Relaxed surfaces of InVF4O2 (P2/c)

Miller indices refer to the conventional cell with roughly a = 15.1 Å, b = 5.0 Å, c = 5.3 Å, beta = 82.0°. A slab's termination, or an adsorbate's site, needn't be the most stable one. Unless it was free, the lattice is the bulk crystal's, which may come from another functional.

A (100) slab (32 F, 8 In, 16 O and 8 V atoms), relaxed in r2SCAN+rVV10 with the first 34 atoms held:
64
Lattice="4.9877 0 0 0 5.5227 0 0 0 44.0868" pbc="T T F"
F 0.467 0.381 14.662
F 4.52 3.143 14.662
F 2.047 2.47 15.953
F 2.941 5.231 15.953
In 1.23 0.685 16.571
In 3.757 3.446 16.571
F 4.472 1.614 17.159
F 0.516 4.375 17.159
F 1.893 1.161 18.488
F 3.094 3.922 18.488
O 0.151 2.682 19.877
O 4.837 5.444 19.877
V 1.301 1.603 20.256
V 3.687 4.364 20.256
O 2.598 2.504 20.636
O 2.39 5.265 20.636
F 0.679 1.262 22.043
F 4.308 4.024 22.043
O 2.598 0.021 23.451
O 2.39 2.782 23.451
V 1.301 0.922 23.83
V 3.687 3.683 23.83
O 4.837 2.604 24.21
O 0.151 5.365 24.21
F 1.893 1.364 25.599
F 3.094 4.126 25.599
F 4.472 0.911 26.928
F 0.516 3.672 26.928
In 1.23 1.84 27.516
In 3.757 4.601 27.516
F 2.047 0.055 28.134
F 2.941 2.817 28.134
F 0.467 2.143 29.425
F 4.52 4.905 29.425
F 4.725 2.959 7.208
O 1.867 4.466 8.187
O 3.155 1.291 8.435
V 4.328 2.58 8.838
V 2.776 5.283 9.17
O 0.629 1.902 9.432
O 4.205 4.355 9.377
F 3.318 2.405 10.741
F 2.014 5.264 10.849
F 0.639 1.934 12.227
F 4.584 4.684 12.157
In 3.827 2.838 12.692
In 1.305 0.094 12.808
F 2.136 3.831 13.349
F 3.035 1.057 13.365
F 2.852 1.455 30.738
F 1.953 4.229 30.721
In 3.682 5.192 31.279
In 1.161 2.449 31.395
F 0.403 0.602 31.93
F 4.349 3.352 31.86
F 2.974 0.022 33.238
F 1.669 2.881 33.346
O 0.782 0.931 34.71
O 4.359 3.384 34.654
V 2.212 0.003 34.916
V 0.659 2.706 35.248
O 1.833 3.995 35.652
O 3.121 0.82 35.9
F 0.263 2.328 36.879
